Relaxed surfaces of Ti2BiN (Pmmn)

Miller indices refer to the conventional cell with roughly a = 3.1 Å, b = 4.1 Å, c = 10.3 Å. A slab's termination, or an adsorbate's site, needn't be the most stable one. Unless it was free, the lattice is the bulk crystal's, which may come from another functional.

A (001) slab (2 Bi, 2 N and 4 Ti atoms), relaxed in RPBE:
8
Lattice="3.0963 0 0 0 4.1301 0 0 0 22.3956" pbc="T T F"
Bi 0.774 1.033 7.325
Ti 2.322 3.098 8.973
N 0.774 3.098 10.392
Ti 0.774 1.033 10.552
Ti 2.322 3.098 11.843
N 2.322 1.033 12.003
Ti 0.774 1.033 13.423
Bi 2.322 3.098 15.07

A (001) slab with H added as an adsorbate (8 Bi, 1 H, 8 N and 16 Ti atoms), relaxed in RPBE with the first 16 atoms held:
33
Lattice="6.1925 4.1301 0 -6.1925 4.1301 0 0 0 22.3956" pbc="T T F"
Bi 0.774 1.033 6.075
Bi -2.322 5.163 6.075
Bi 0.774 5.163 6.075
Bi 3.87 5.163 6.075
Ti -3.87 3.098 7.723
Ti -0.774 3.098 7.723
Ti 2.322 3.098 7.723
Ti -0.774 7.228 7.723
N -2.322 3.098 9.142
N 0.774 3.098 9.142
N 3.87 3.098 9.142
N 0.774 7.228 9.142
Ti 0.774 1.033 9.302
Ti -2.322 5.163 9.302
Ti 0.774 5.163 9.302
Ti 3.87 5.163 9.302
Ti -3.869 3.094 10.598
Ti -0.775 3.094 10.598
Ti 2.323 3.1 10.598
Ti -0.775 7.231 10.598
N -3.873 5.163 10.748
N -0.771 5.163 10.748
N -0.766 1.032 10.755
N 2.314 5.163 10.755
Ti 0.776 1.032 12.158
Ti -2.322 5.16 12.184
Ti 0.772 5.162 12.158
Ti 3.87 5.165 12.211
Bi -3.889 3.125 13.823
Bi -0.755 3.125 13.823
Bi 2.307 3.071 13.82
Bi -0.759 7.201 13.82
H 3.87 5.163 13.966

A (001) slab with H added as an adsorbate (8 Bi, 1 H, 8 N and 16 Ti atoms), relaxed in RPBE with the first 16 atoms held:
33
Lattice="6.1925 4.1301 0 -6.1925 4.1301 0 0 0 22.3956" pbc="T T F"
Bi 0.774 1.033 6.075
Bi -2.322 5.163 6.075
Bi 0.774 5.163 6.075
Bi 3.87 5.163 6.075
Ti -3.87 3.098 7.723
Ti -0.774 3.098 7.723
Ti 2.322 3.098 7.723
Ti -0.774 7.228 7.723
N -2.322 3.098 9.142
N 0.774 3.098 9.142
N 3.87 3.098 9.142
N 0.774 7.228 9.142
Ti 0.774 1.033 9.302
Ti -2.322 5.163 9.302
Ti 0.774 5.163 9.302
Ti 3.87 5.163 9.302
Ti -0.774 7.229 10.539
Ti -3.88 3.099 10.602
Ti -0.774 3.103 10.589
Ti 2.332 3.099 10.602
N -0.774 1.023 10.766
N -3.878 5.167 10.757
N -0.774 5.179 10.756
N 2.33 5.167 10.757
Ti 0.714 0.907 12.23
Ti 3.931 5.037 12.23
Ti -2.332 5.292 12.153
Ti 0.784 5.292 12.153
H -0.774 0.693 13.394
Bi -3.873 3.084 13.843
Bi 2.325 3.084 13.843
Bi -0.774 3.243 13.807
Bi -0.774 6.792 14.264

A (001) slab (8 Bi, 8 N and 16 Ti atoms), relaxed in RPBE with the first 16 atoms held:
32
Lattice="6.1925 4.1301 0 -6.1925 4.1301 0 0 0 22.3956" pbc="T T F"
Bi 0.774 1.033 6.075
Bi -2.322 5.163 6.075
Bi 0.774 5.163 6.075
Bi 3.87 5.163 6.075
Ti -3.87 3.098 7.723
Ti -0.774 3.098 7.723
Ti 2.322 3.098 7.723
Ti -0.774 7.228 7.723
N -2.322 3.098 9.142
N 0.774 3.098 9.142
N 3.87 3.098 9.142
N 0.774 7.228 9.142
Ti 0.774 1.033 9.302
Ti -2.322 5.163 9.302
Ti 0.774 5.163 9.302
Ti 3.87 5.163 9.302
Ti -3.869 3.098 10.596
Ti -0.774 3.097 10.596
Ti 2.321 3.098 10.596
Ti -0.774 7.227 10.595
N -0.774 1.032 10.757
N -3.87 5.163 10.756
N -0.774 5.162 10.756
N 2.322 5.163 10.756
Ti 0.774 1.03 12.18
Ti -2.322 5.163 12.179
Ti 0.774 5.163 12.179
Ti 3.87 5.16 12.18
Bi -3.87 3.097 13.821
Bi -0.774 3.099 13.82
Bi 2.322 3.097 13.821
Bi -0.774 7.225 13.826
